Relaxed structures: Im-3m Na(111) on Cmce Bi2TeO6(110)

3 cells of Na(111) on 2 of Bi2TeO6(110), with [11-2] along [1-12]; the film is strained by +4.9% and −2.3% in the plane and −0.5% along its normal. The learned potential PET-MAD placed the film on the substrate, for up to three pairs of terminations. DFT then relaxed up to 6 Å on each side of the interface, with the rest of the substrate held and the rest of the film rigid, and the same atoms of each slab alone.

The interface (Bi32Na30O96Te16), relaxed in r2SCAN+rVV10:
174
Lattice="5.3732 8.6704 0 -5.3732 8.6704 0 0 0 46.08" pbc="T T F"
O -3.304 10.928 7.108
O 2.069 10.928 7.108
Bi 0.202 5.498 8.104
Bi 0.202 14.168 8.104
O 2.377 4.639 8.452
O 2.377 13.309 8.452
O -3.963 7.132 8.585
O 1.411 7.132 8.585
O -1.177 7.064 8.677
O 4.197 7.064 8.677
Te -2.691 11.439 8.726
Te 2.682 11.439 8.726
O -0.917 3.375 9.345
O -0.917 12.046 9.345
Bi -0.009 0.052 9.438
Bi -0.009 8.723 9.438
O -2.269 9.739 9.433
O 3.104 9.739 9.433
Bi -2.647 6.433 10.194
Bi 2.726 6.433 10.194
O 1.537 2.81 10.279
O 1.537 11.48 10.279
O 0.316 5.338 10.391
O 0.316 14.008 10.391
O -4.045 8.023 11.143
O 1.328 8.023 11.143
Te -0.01 3.627 11.152
O -1.294 8.047 11.164
O 4.079 8.047 11.164
Te -0.01 12.298 11.152
O -0.414 1.91 11.736
O -0.414 10.581 11.736
Bi -2.612 9.643 11.963
Bi 2.761 9.643 11.963
O -1.534 4.432 12.071
O -1.534 13.102 12.071
O 1.137 3.815 12.68
O 1.137 12.485 12.68
Bi 0.07 7.273 12.859
Bi 0.07 15.944 12.859
O -3.08 6.258 13.151
O 2.293 6.258 13.151
Te -2.687 4.525 13.714
Te 2.687 4.525 13.714
O -4.03 8.842 13.72
O 1.343 8.842 13.72
O -1.343 8.879 13.708
O 4.03 8.879 13.708
O -2.293 11.463 14.278
O 3.08 11.463 14.278
Bi -0.052 1.828 14.591
Bi -0.052 10.499 14.591
O -1.343 5.36 14.853
O -1.343 14.03 14.853
O 1.343 4.52 15.126
O 1.343 13.19 15.126
Bi -2.739 8.051 15.387
Bi 2.635 8.051 15.387
O 0.393 7.087 15.701
O 0.393 15.757 15.701
Te 0 5.354 16.264
O -4.03 9.671 16.27
O -1.343 9.708 16.258
O 1.343 9.671 16.27
O 4.03 9.708 16.258
Te 0 14.025 16.264
O -0.393 3.622 16.827
O -0.393 12.292 16.827
Bi -2.635 11.328 17.141
Bi 2.739 11.328 17.141
O -1.343 6.189 17.402
O -1.343 14.859 17.402
O 1.343 5.349 17.675
O 1.343 14.019 17.675
Bi 0.052 0.21 17.937
Bi 0.052 8.88 17.937
O -3.08 7.916 18.25
O 2.293 7.916 18.25
Te -2.687 6.183 18.814
Te 2.687 6.183 18.814
O -4.03 10.5 18.82
O -1.343 10.537 18.808
O 1.343 10.5 18.82
O 4.03 10.537 18.808
O -2.293 4.451 19.377
O -2.293 13.121 19.377
Bi -0.052 3.486 19.691
Bi -0.052 12.157 19.691
O -1.343 7.018 19.952
O 4.03 7.018 19.952
O 1.343 6.178 20.225
O 1.343 14.848 20.225
Bi -2.739 9.709 20.486
Bi 2.635 9.709 20.486
O -4.98 8.745 20.8
O 0.393 8.745 20.8
O -1.343 2.695 21.357
O 1.343 2.659 21.369
Te 0 7.012 21.363
O 1.343 11.329 21.369
O -1.343 11.366 21.357
Te 0 15.683 21.363
O -0.393 5.28 21.927
O -0.393 13.95 21.927
Bi -2.65 12.952 22.238
Bi -2.616 4.301 22.274
O 3.918 7.867 22.415
O -1.308 7.82 22.493
O 1.355 6.974 22.829
Bi 0.17 1.66 22.929
O -4.23 7.156 22.964
Bi -0.027 10.55 22.995
O -3.044 9.595 23.111
O 2.133 9.624 23.377
O -1.382 3.307 23.86
Te 2.687 7.899 23.929
O -1.341 12.262 23.85
O 1.23 3.38 23.986
Te -2.629 7.855 23.975
O 1.304 12.044 24.059
O -2.452 5.868 24.245
O 3.295 6.158 24.509
Bi -0.211 5.007 24.698
Bi -0.043 13.805 24.717
O 3.955 8.868 24.97
Bi 2.725 10.934 25.332
O 1.511 7.698 25.442
O -3.863 8.612 25.74
Bi -2.876 11.488 25.732
O 0.46 10.285 26.202
O -1.474 4.168 26.36
O 1.44 4.626 26.354
O -1.247 13.068 26.454
Bi 2.898 6.236 26.776
O -0.249 15.522 26.85
Te -0.024 8.717 27.101
Te -5.161 8.811 27.09
O 1.059 2.041 27.306
Bi -2.564 5.75 27.259
Na 0.02 11.829 27.768
Na 0.028 3.889 27.959
O 1.401 8.317 28.262
O 1.653 13.167 28.415
O -0.918 9.67 28.535
O -4.232 8.305 28.739
O -1.141 5.9 28.82
Na 0.179 14.797 28.919
Na -3 10.365 29.008
Na 0.909 6.464 29.543
Na -2.089 7.831 29.63
Na 0.933 9.742 30.003
Na -2.307 4.42 30.128
Na 5.061 9.041 30.422
Na -1.387 12.68 31.243
Na 0.705 3.519 32.249
Na 1.054 15.088 32.53
Na 2.705 6.743 33.178
Na -2.364 9.397 33.301
Na 2.615 11.799 33.415
Na -0.671 6.405 34.495
Na 4.702 9.295 34.495
Na -0.671 12.185 34.495
Na 1.173 3.516 35.73
Na 1.173 9.296 35.73
Na 1.173 15.077 35.73
Na 3.004 6.409 37.05
Na -2.369 9.299 37.05
Na 3.004 12.189 37.05
Na -0.531 6.417 38.018
Na 4.842 9.307 38.018
Na -0.531 12.197 38.018
Na 1.361 3.525 39.161
Na 1.361 9.305 39.161
Na 1.361 15.085 39.161

The strained slab of Im-3m Na(111) alone (Na30), relaxed in r2SCAN+rVV10:
30
Lattice="5.3732 8.6704 0 -5.3732 8.6704 0 0 0 24" pbc="T T F"
Na 0.814 3.609 6.774
Na 0.816 9.429 6.786
Na 0.818 15.181 6.789
Na 2.679 6.515 8
Na -2.687 9.402 8.019
Na 2.689 12.299 8.031
Na -0.835 6.515 8.907
Na 4.527 9.401 8.906
Na -0.844 12.3 8.908
Na 1.016 3.621 10.249
Na 1.014 9.406 10.252
Na 1.015 15.184 10.257
Na 2.875 6.511 11.526
Na -2.498 9.402 11.535
Na 2.874 12.291 11.537
Na -0.649 6.513 12.561
Na 4.724 9.404 12.561
Na -0.649 12.294 12.561
Na 1.194 3.624 13.795
Na 1.194 9.405 13.795
Na 1.194 15.185 13.795
Na 3.026 6.517 15.115
Na -2.347 9.407 15.115
Na 3.026 12.297 15.115
Na -0.509 6.525 16.084
Na 4.864 9.415 16.084
Na -0.509 12.305 16.084
Na 1.383 3.633 17.226
Na -3.99 6.523 17.226
Na 1.383 9.413 17.226

The interface (Bi32Na30O96Te16), relaxed in r2SCAN+rVV10:
174
Lattice="5.3732 8.6704 0 -5.3732 8.6704 0 0 0 44.8" pbc="T T F"
O -1.58 11.168 6.951
O 3.793 11.168 6.951
O 2.167 4.553 7.798
Bi 0.046 5.441 7.762
O 2.167 13.224 7.798
Bi 0.046 14.112 7.762
O -4.102 7.09 8.196
O 1.271 7.09 8.196
O -1.323 7.051 8.302
O 4.05 7.051 8.302
Te -2.676 11.485 8.365
Te 2.697 11.485 8.365
Bi -0.115 8.694 9.047
Bi 5.258 8.694 9.047
O -2.538 9.759 9.112
O 2.835 9.759 9.112
O 0.895 2.756 9.318
O 0.895 11.427 9.318
O -1.694 3.693 9.741
O -1.694 12.363 9.741
Bi -2.76 6.435 9.832
Bi 2.614 6.435 9.832
O 0.282 5.318 9.985
O 0.282 13.988 9.985
Te -0.042 3.627 10.818
O -4.119 8.027 10.759
O -1.387 8.032 10.797
O 1.255 8.027 10.759
O 3.987 8.032 10.797
Te -0.042 12.297 10.818
O -0.38 1.924 11.497
O -0.38 10.594 11.497
Bi -2.661 9.645 11.621
Bi 2.712 9.645 11.621
O 1.556 3.71 11.94
O 1.555 12.38 11.94
O -1.106 4.586 12.108
O -1.106 13.256 12.108
Bi 0.028 7.266 12.497
Bi 0.028 15.936 12.497
O -3.08 6.258 12.791
O 2.293 6.258 12.791
O -1.343 8.879 13.348
O 4.03 8.879 13.348
Te -2.687 4.525 13.354
Te 2.687 4.525 13.354
O -4.03 8.842 13.36
O 1.343 8.842 13.36
O -2.293 11.463 13.918
O 3.08 11.463 13.918
Bi -0.052 1.828 14.231
Bi -0.052 10.499 14.231
O -1.343 5.36 14.493
O -1.343 14.03 14.493
O 1.343 4.52 14.766
O 1.343 13.19 14.766
Bi -2.739 8.051 15.027
Bi 2.635 8.051 15.027
O 0.393 7.087 15.341
O 0.393 15.757 15.341
Te 0 5.354 15.904
O -4.03 9.671 15.91
O -1.343 9.708 15.898
O 1.343 9.671 15.91
O 4.03 9.708 15.898
Te 0 14.025 15.904
O -0.393 3.622 16.467
O -0.393 12.292 16.467
Bi -2.635 11.328 16.781
Bi 2.739 11.328 16.781
O -1.343 6.189 17.042
O -1.343 14.859 17.042
O 1.343 5.349 17.315
O 1.343 14.019 17.315
Bi 0.052 0.21 17.577
Bi 0.052 8.88 17.577
O -3.08 7.916 17.89
O 2.293 7.916 17.89
O -1.343 10.537 18.448
O 4.03 10.537 18.448
Te -2.687 6.183 18.454
Te 2.687 6.183 18.454
O -4.03 10.5 18.459
O 1.343 10.5 18.459
O -2.293 4.451 19.017
O -2.293 13.121 19.017
Bi -0.052 3.486 19.331
Bi -0.052 12.157 19.331
O -1.343 7.018 19.592
O 4.03 7.018 19.592
O 1.343 6.178 19.865
O 1.343 14.848 19.865
Bi -2.739 9.709 20.126
Bi 2.635 9.709 20.126
O -4.98 8.745 20.44
O 0.393 8.745 20.44
O -1.343 2.695 20.997
O 1.343 2.659 21.009
Te 0 7.012 21.003
O 1.343 11.329 21.009
O -1.343 11.366 20.997
Te 0 15.683 21.003
O -0.393 5.28 21.567
O -0.393 13.95 21.567
Bi -2.511 12.996 21.831
Bi -2.632 4.351 21.854
O 4.078 7.917 22.219
O -4.072 6.951 22.338
O -1.328 7.845 22.258
O 1.302 7.066 22.418
Bi 0.063 1.896 22.631
Bi 0.001 10.496 22.69
O 2.305 9.654 23.089
O -2.453 10.005 23.163
O -1.301 3.461 23.504
O 1.335 3.427 23.611
O 1.363 12.201 23.604
O -1.259 12.386 23.591
Te 2.817 7.907 23.681
Te -2.688 8.003 23.673
O -2.415 6.001 24.248
Bi 0.053 5.115 24.344
Bi 0.263 13.752 24.7
O 3.794 8.865 25.007
Bi 2.59 11.061 24.999
Bi -2.553 11.198 24.988
O -1.539 8.264 25.244
O 0.571 10.212 25.261
O 0.912 1.494 25.69
O 1.909 4.742 25.657
O -4.341 7.415 26.015
O -0.819 4.644 26.307
O 1.723 13.235 26.255
Bi -2.356 6.334 26.363
O 1.134 7.676 26.421
O -0.897 13.106 26.637
Bi 2.95 5.808 27.035
Te 0.176 9.197 26.983
Na 0.756 3.332 27.099
Na 3.121 8.729 27.109
Te -4.682 8.918 27.212
O 1.642 10.181 27.776
Na 2.877 12.045 27.838
Na 0.115 6.102 27.888
Na 0.575 14.152 28.034
Na -1.683 11.584 28.121
O -3.481 10.152 28.18
O 1.972 4.807 28.6
O -4.144 7.574 28.6
O 0.027 8.145 28.895
Na -2.194 8.46 29.224
Na 1.116 9.833 29.936
Na 1.32 2.978 29.96
Na 1.407 6.628 30.22
Na -0.065 16.525 30.325
Na 2.351 13.367 31.27
Na -1.35 13.226 32.203
Na 3.931 10.421 32.463
Na -1.411 7.66 32.627
Na 0.442 4.661 33.499
Na 0.442 10.441 33.499
Na 0.442 16.221 33.499
Na 2.285 7.552 34.733
Na -3.088 10.442 34.733
Na 2.285 13.332 34.733
Na -1.256 7.554 36.053
Na 4.117 10.444 36.053
Na -1.256 13.334 36.053
Na 0.582 4.672 37.022
Na 0.582 10.452 37.022
Na 0.582 16.232 37.022
Na 2.474 7.56 38.165
Na -2.899 10.451 38.165
Na 2.474 13.341 38.165
